Relaxed point defects in BaCu2O4 (I41/a)

Each is one defect in a periodic cell, named by the atoms that it adds and removes. Nearby atoms may have rearranged, and its site needn't be the most stable one. Unless it was free, the lattice is the bulk crystal's, which may come from another functional.

Ba in place of one Cu atom (Ba11Cu19O40, charge -1), loosely relaxed in r2SCAN:
70
Lattice="0 0 -9.4569 9.4043 3.1348 -4.7285 3.1348 -9.4043 -4.7285" pbc="T T T"
O 11.122 -6.334 -16.913
Cu 10.859 -4.646 -16.406
O 10.331 -2.997 -15.798
O 8.502 -6.126 -15.713
Ba 6.415 -7.769 -15.442
O 7.882 -3.702 -14.976
O 10.856 -5.29 -14.731
Cu 9.428 -3.078 -14.202
Cu 9.435 -0.073 -14.229
Cu 9.43 -6.208 -14.128
O 7.938 -6.906 -13.384
O 10.953 -2.47 -13.39
O 7.904 -0.694 -13.421
O 5.301 -8.341 -13.323
Ba 6.278 -4.741 -13.042
O 10.445 -6.406 -12.623
O 8.523 -3.156 -12.616
O 10.334 -0.003 -12.62
O 3.989 -6.174 -12.531
Cu 4.875 -7.622 -11.765
Cu 4.69 -1.636 -11.835
Cu 7.855 -1.642 -11.848
O 7.134 -6.312 -11.052
O 5.388 -3.144 -11.062
O 7.145 -0.14 -11.097
Ba 9.385 -4.804 -10.693
Ba 3.118 -4.611 -10.563
Ba 9.273 1.543 -10.602
O 7.824 -2.58 -10.275
O 4.712 -0.693 -10.254
O 4.713 -6.771 -10.156
O 1.498 -2.305 -10.218
Cu 6.281 -3.133 -9.464
Cu 6.265 -0.085 -9.497
Cu 6.277 -6.19 -9.424
Ba 0.027 -0.048 -9.406
O 7.826 0.489 -8.754
O 7.829 -5.579 -8.669
O 11.061 -3.987 -8.705
O 4.737 -3.686 -8.649
Ba 9.439 -1.657 -8.359
Ba 3.242 -7.791 -8.295
Ba 3.182 -1.478 -8.219
O 7.173 -3.123 -7.865
O 5.413 0.028 -7.868
O 5.396 -6.13 -7.826
Cu 1.562 -4.684 -7.091
Cu 4.691 -4.628 -7.075
Cu 7.855 -4.637 -7.087
Cu 7.674 1.356 -7.15
Cu 4.704 1.559 -7.097
O 8.558 -0.096 -6.389
O 2.191 -6.231 -6.291
O 4.024 -3.114 -6.303
O 2.092 0.129 -6.306
Ba 6.277 -1.539 -5.886
O 7.273 2.094 -5.592
O 4.637 -5.575 -5.502
O 1.582 -3.758 -5.525
O 4.6 0.615 -5.541
Cu 3.099 -0.067 -4.793
Cu 3.11 -6.202 -4.691
Cu 3.118 -3.18 -4.716
O 1.659 -0.952 -4.177
O 4.669 -2.57 -3.946
Ba 6.113 1.492 -3.489
O 4.012 -0.153 -3.199
O 2.222 -3.252 -3.12
Cu 1.669 -1.612 -2.507
O 1.352 0.067 -1.987

Cu in place of one O atom (Ba10Cu21O39, charge +1, atomic moments summing to 1.9 μB), loosely relaxed in r2SCAN:
70
Lattice="0 0 -9.4569 9.4043 3.1348 -4.7285 3.1348 -9.4043 -4.7285" pbc="T T T"
O 11.649 -6.3 -17.197
Cu 10.991 -4.719 -16.498
O 8.705 -6.142 -15.82
O 10.357 -3.15 -15.792
Ba 6.646 -7.722 -15.609
O 7.903 -3.764 -14.988
O 11.032 -5.491 -14.842
Cu 9.5 -6.23 -14.173
Cu 9.431 -3.106 -14.206
Cu 9.392 -0.02 -14.186
Cu 4.432 -8.129 -13.908
O 7.934 -6.894 -13.443
O 10.936 -2.373 -13.437
O 7.867 -0.71 -13.438
Ba 6.282 -4.717 -13.065
O 4.218 -6.651 -12.824
O 10.429 -6.379 -12.625
O 8.506 -3.133 -12.623
O 10.232 0.063 -12.562
Cu 7.822 -7.828 -11.846
Cu 4.716 -1.627 -11.828
Cu 7.834 -1.615 -11.838
Cu 10.9 -1.472 -11.834
Cu 4.741 -7.867 -11.523
O 7.097 -6.314 -11.073
O 5.358 -3.162 -11.077
O 7.161 -0.095 -11.066
O 11.429 -3.016 -11.036
Ba 9.351 -4.773 -10.682
Ba 3.127 -4.704 -10.738
Ba 9.382 1.588 -10.467
O 7.782 -2.556 -10.261
O 1.561 -2.534 -10.189
O 4.7 -0.707 -10.24
O 4.675 -6.774 -10.057
Cu 6.241 -3.163 -9.476
Cu 6.24 -0.068 -9.483
Cu 6.274 -6.207 -9.415
O 7.852 -5.663 -8.669
O 10.974 -3.858 -8.679
O 4.672 -3.726 -8.7
O 7.777 0.509 -8.713
Ba 9.38 -1.635 -8.324
Ba 3.098 -1.547 -8.269
Ba 3.161 -7.747 -8.1
O 7.138 -3.188 -7.876
O 5.317 0.032 -7.893
O 5.427 -6.13 -7.804
Cu 7.902 -4.672 -7.12
Cu 4.654 -4.636 -7.111
Cu 7.771 1.42 -7.146
O 8.53 -0.062 -6.358
O 3.99 -3.125 -6.331
O 2.211 -0.061 -6.235
Ba 6.258 -1.573 -5.926
O 4.568 -5.607 -5.567
O 7.626 2.293 -5.591
O 1.554 -3.724 -5.496
O 4.666 0.656 -5.529
Cu 3.011 -6.207 -4.78
Cu 3.085 -3.077 -4.739
Cu 3.184 -0.037 -4.694
Cu 9.116 2.811 -4.697
O 4.648 -2.555 -3.951
O 1.662 -0.47 -3.746
Ba 6.321 1.51 -3.549
O 2.131 -3.007 -3.16
O 4.191 -0.079 -3.175
Cu 1.66 -1.493 -2.232
O 1.167 0.061 -1.14

Cu in place of one O atom (Ba10Cu21O39, charge +3), loosely relaxed in r2SCAN:
70
Lattice="0 0 -9.4569 9.4043 3.1348 -4.7285 3.1348 -9.4043 -4.7285" pbc="T T T"
O 11.8 -6.218 -17.158
Cu 10.964 -4.713 -16.456
Ba 6.821 -7.83 -15.875
O 8.795 -6.155 -15.892
O 10.335 -3.175 -15.722
O 7.889 -3.815 -15.001
O 11.033 -5.545 -14.827
Cu 9.467 -6.258 -14.195
Cu 9.377 -3.136 -14.166
Cu 9.429 0.021 -14.154
Cu 4.62 -7.755 -14.109
Cu 9.39 3.042 -14.06
O 7.873 -6.954 -13.563
O 10.875 -2.405 -13.383
O 7.924 -0.726 -13.427
Ba 6.256 -4.767 -13.12
O 4.087 -6.579 -12.77
O 10.278 -6.345 -12.575
O 8.406 -3.143 -12.613
O 10.291 0.071 -12.54
Cu 7.806 -7.832 -11.932
Cu 4.775 -1.697 -11.851
Cu 7.829 -1.592 -11.815
Cu 10.857 -1.491 -11.794
Cu 4.572 -7.89 -11.595
O 7.035 -6.346 -11.147
O 5.337 -3.232 -11.042
O 11.286 -3.063 -10.996
O 7.224 -0.032 -11.049
Ba 3.067 -4.669 -10.696
Ba 9.205 -4.746 -10.65
Ba 9.444 1.556 -10.395
O 4.752 -0.744 -10.281
O 7.733 -2.488 -10.211
O 1.563 -2.421 -10.161
O 4.603 -6.884 -10.105
Cu 6.219 -6.286 -9.497
Cu 6.221 -3.191 -9.451
Cu 6.254 -0.04 -9.485
O 4.664 -3.795 -8.668
O 7.748 0.609 -8.651
O 7.758 -5.799 -8.649
O 10.813 -3.856 -8.62
Ba 3.181 -1.577 -8.232
Ba 9.296 -1.592 -8.218
Ba 3.06 -7.796 -8.046
O 5.311 -6.238 -7.918
O 7.119 -3.241 -7.861
O 5.32 0.014 -7.916
Cu 4.618 -4.767 -7.116
Cu 7.871 -4.732 -7.13
Cu 7.843 1.548 -7.097
O 4 -3.266 -6.276
O 8.477 0.047 -6.268
O 2.209 0.044 -6.238
Ba 6.231 -1.605 -5.879
O 4.449 -5.873 -5.612
O 4.722 0.697 -5.61
O 7.949 2.598 -5.606
O 1.532 -3.785 -5.437
Cu 2.827 -6.222 -4.732
Cu 3.068 -3.144 -4.7
Cu 3.276 -0.003 -4.745
O 4.636 -2.693 -3.917
O 1.813 -0.35 -3.694
Ba 6.517 1.539 -3.665
O 4.465 -0.183 -3.366
O 2.062 -2.944 -3.154
Cu 1.718 -1.411 -2.219
O 1.296 0.198 -1.127

Cu in place of one O atom (Ba10Cu21O39, charge -1), loosely relaxed in r2SCAN:
70
Lattice="0 0 -9.4569 9.4043 3.1348 -4.7285 3.1348 -9.4043 -4.7285" pbc="T T T"
O 11.542 -6.268 -17.25
Cu 10.964 -4.671 -16.522
O 8.698 -6.14 -15.816
O 10.281 -3.101 -15.817
Ba 6.632 -7.758 -15.579
O 7.867 -3.774 -14.97
O 11.036 -5.441 -14.853
Cu 9.514 -6.201 -14.175
Cu 9.4 -3.095 -14.212
Cu 9.344 -0.01 -14.213
Cu 4.38 -8.056 -13.808
O 7.954 -6.899 -13.453
O 10.911 -2.345 -13.48
O 7.829 -0.741 -13.457
Ba 6.274 -4.744 -13.039
O 4.154 -6.569 -12.699
O 10.442 -6.341 -12.62
O 8.503 -3.147 -12.61
O 10.17 0.1 -12.587
Cu 7.837 -7.829 -11.852
Cu 10.861 -1.448 -11.872
Cu 4.721 -1.648 -11.839
Cu 7.817 -1.625 -11.845
Cu 4.844 -7.855 -11.525
O 7.166 -6.293 -11.066
O 5.354 -3.187 -11.078
O 7.156 -0.092 -11.084
Ba 3.101 -4.704 -10.775
Ba 9.426 -4.75 -10.661
Ba 9.378 1.667 -10.506
O 7.776 -2.552 -10.256
O 1.503 -2.532 -10.231
O 4.705 -0.741 -10.242
O 4.715 -6.709 -10.06
Cu 6.236 -3.174 -9.476
Cu 6.239 -0.07 -9.496
Cu 6.313 -6.176 -9.412
O 7.766 0.563 -8.756
O 7.902 -5.623 -8.679
O 4.668 -3.754 -8.709
O 10.967 -3.775 -8.684
Ba 9.382 -1.579 -8.352
Ba 3.063 -1.583 -8.308
Ba 3.184 -7.695 -8.112
O 7.132 -3.177 -7.871
O 5.304 0.018 -7.909
O 5.5 -6.134 -7.787
Cu 7.741 1.432 -7.153
Cu 4.682 -4.654 -7.107
Cu 7.905 -4.662 -7.114
O 3.981 -3.148 -6.357
O 8.458 -0.083 -6.378
O 2.05 -6.095 -6.349
O 2.251 -0.11 -6.285
Ba 6.207 -1.589 -5.929
O 4.647 -5.628 -5.55
O 7.648 2.285 -5.588
O 1.515 -3.674 -5.537
O 4.676 0.66 -5.535
Cu 3.035 -6.155 -4.782
Cu 3.071 -3.095 -4.757
Cu 3.182 -0.051 -4.716
Cu 9.176 2.847 -4.71
O 4.647 -2.589 -3.956
O 1.629 -0.406 -3.777
Ba 6.314 1.521 -3.568
O 2.118 -2.984 -3.185
O 4.196 -0.098 -3.185
Cu 1.615 -1.448 -2.257
O 1.268 0.141 -1.093

Cu in place of one O atom (Ba10Cu21O39, charge +2, atomic moments summing to 1 μB), loosely relaxed in r2SCAN:
70
Lattice="0 0 -9.4569 9.4043 3.1348 -4.7285 3.1348 -9.4043 -4.7285" pbc="T T T"
O 12.212 -5.992 -17.053
Cu 11.014 -4.676 -16.409
Ba 6.839 -7.785 -15.888
O 8.87 -6.125 -15.91
O 10.267 -3.163 -15.724
O 7.854 -3.836 -14.979
O 11.077 -5.53 -14.791
Cu 9.495 -6.235 -14.189
Cu 9.344 -3.142 -14.152
Cu 9.411 0.01 -14.159
Cu 4.665 -7.766 -14.119
Cu 9.433 3.027 -14.104
O 7.893 -6.943 -13.576
O 10.857 -2.415 -13.391
O 7.897 -0.73 -13.435
Ba 6.225 -4.793 -13.088
O 4.054 -6.592 -12.754
O 10.279 -6.328 -12.559
O 8.381 -3.145 -12.592
O 10.266 0.056 -12.538
Cu 7.805 -7.826 -11.941
Cu 4.758 -1.686 -11.863
Cu 7.799 -1.586 -11.815
Cu 10.852 -1.507 -11.798
Cu 4.302 -8.01 -11.558
O 7.106 -6.324 -11.135
O 7.193 -0.014 -11.066
O 5.317 -3.218 -11.045
O 11.317 -3.069 -11.001
Ba 3.072 -4.688 -10.676
Ba 9.24 -4.736 -10.631
Ba 9.428 1.517 -10.383
O 4.728 -0.728 -10.296
O 4.657 -6.881 -10.19
O 1.557 -2.454 -10.171
O 7.717 -2.472 -10.205
Cu 6.238 -6.286 -9.51
Cu 6.202 -3.181 -9.451
Cu 6.235 -0.038 -9.491
O 4.647 -3.78 -8.669
O 7.776 -5.796 -8.642
O 10.832 -3.85 -8.594
O 7.726 0.596 -8.646
Ba 3.138 -1.569 -8.256
Ba 9.288 -1.588 -8.229
Ba 3.117 -7.794 -8.024
O 5.315 -6.229 -7.931
O 7.107 -3.244 -7.859
O 5.287 0.008 -7.929
Cu 4.614 -4.758 -7.118
Cu 7.878 -4.728 -7.125
Cu 7.792 1.536 -7.085
O 3.981 -3.257 -6.288
O 8.457 0.034 -6.275
O 2.156 -0.005 -6.241
Ba 6.212 -1.605 -5.889
O 4.478 -5.861 -5.607
O 4.692 0.697 -5.621
O 7.929 2.551 -5.578
O 1.525 -3.803 -5.439
Cu 3.236 0.008 -4.757
Cu 2.854 -6.246 -4.726
Cu 3.062 -3.154 -4.705
O 4.634 -2.686 -3.93
O 1.785 -0.391 -3.717
Ba 6.521 1.548 -3.689
O 4.444 -0.169 -3.384
O 2.071 -2.977 -3.15
Cu 1.738 -1.429 -2.222
O 1.392 0.182 -1.162

Cu in place of one Ba atom (Ba9Cu21O40, charge +1, atomic moments summing to 1.9 μB), loosely relaxed in r2SCAN:
70
Lattice="0 0 -9.4569 9.4043 3.1348 -4.7285 3.1348 -9.4043 -4.7285" pbc="T T T"
Cu 12.529 -6.253 -18.879
O 11.654 -6.135 -17.223
Cu 10.972 -4.585 -16.501
O 10.167 -3.074 -15.847
O 8.599 -6.204 -15.726
Ba 6.192 -7.871 -15.489
O 7.796 -3.78 -14.956
O 11.004 -5.326 -14.758
Cu 9.321 -3.118 -14.224
Cu 9.406 -0.007 -14.186
Cu 9.461 -6.167 -14.111
O 10.954 -2.618 -13.475
O 4.694 -8.783 -13.44
O 7.935 -6.893 -13.403
O 7.89 -0.699 -13.421
Ba 6.222 -4.735 -13.022
Cu 11.381 -4.435 -12.992
O 4.009 -6.364 -12.666
O 8.49 -3.142 -12.581
O 10.361 -0.117 -12.605
O 10.44 -6.103 -12.522
Cu 4.699 -7.875 -11.852
Cu 10.993 -1.69 -11.878
Cu 4.713 -1.584 -11.84
Cu 7.849 -1.59 -11.818
O 5.319 -3.124 -11.06
O 7.165 -6.324 -11.039
O 7.307 -0.03 -11.004
Ba 3.104 -4.756 -10.681
Ba 9.468 1.674 -10.561
Ba 9.3 -4.724 -10.493
O 4.713 -6.9 -10.314
O 1.532 -2.525 -10.254
O 4.795 -0.633 -10.265
O 7.759 -2.501 -10.232
Cu 6.209 -6.303 -9.477
Cu 6.231 -3.165 -9.471
Cu 6.304 0.054 -9.463
O 4.695 -3.809 -8.72
O 10.971 -3.762 -8.69
O 7.788 0.833 -8.676
O 7.71 -5.764 -8.576
Ba 3.146 -1.573 -8.318
Ba 9.318 -1.474 -8.326
O 5.198 -6.277 -7.965
O 7.167 -3.227 -7.89
O 5.365 0.052 -7.888
Cu 4.629 -4.755 -7.156
Cu 7.813 -4.733 -7.062
Cu 4.72 1.569 -7.098
Cu 7.881 1.69 -7.042
O 2.191 -6.476 -6.508
O 4.056 -3.216 -6.343
O 2.283 0.031 -6.336
O 8.453 0.104 -6.309
Ba 6.25 -1.55 -5.93
O 4.618 -5.665 -5.564
O 1.636 -3.964 -5.532
O 4.693 0.672 -5.499
O 7.855 2.51 -5.411
Cu 3.102 -6.389 -4.828
Cu 3.127 -3.191 -4.763
Cu 3.164 0.017 -4.722
O 4.639 -2.508 -3.975
O 1.656 -0.616 -3.916
Ba 6.322 1.533 -3.483
O 2.175 -3.102 -3.199
O 4.111 -0.043 -3.159
Cu 1.565 -1.576 -2.363
O 0.858 -0.077 -1.586
